Relaxed crystal structures

Gd3GaBr3 (Pm-3m), relaxed in r2SCAN:
{"group": "Pm-3m", "cell": {"a": 5.855}, "sites": [["Gd", "3c", 0, 0.5, 0.5], ["Ga", "1b", 0.5, 0.5, 0.5], ["Br", "3d", 0.5, 0, 0]]}

ScAg3 (Pm-3m), relaxed in r2SCAN:
{"group": "Pm-3m", "cell": {"a": 4.204}, "sites": [["Sc", "1a", 0, 0, 0], ["Ag", "3c", 0, 0.5, 0.5]]}

GdZn3 (Pm-3m), relaxed in r2SCAN:
{"group": "Pm-3m", "cell": {"a": 4.265}, "sites": [["Gd", "1a", 0, 0, 0], ["Zn", "3c", 0, 0.5, 0.5]]}

GdHg3 (Pm-3m), relaxed in r2SCAN:
{"group": "Pm-3m", "cell": {"a": 4.604}, "sites": [["Gd", "1a", 0, 0, 0], ["Hg", "3c", 0, 0.5, 0.5]]}

Gd3HgB (Pm-3m), relaxed in r2SCAN:
{"group": "Pm-3m", "cell": {"a": 5.067}, "sites": [["Hg", "1a", 0, 0, 0], ["B", "1b", 0.5, 0.5, 0.5], ["Gd", "3c", 0, 0.5, 0.5]]}
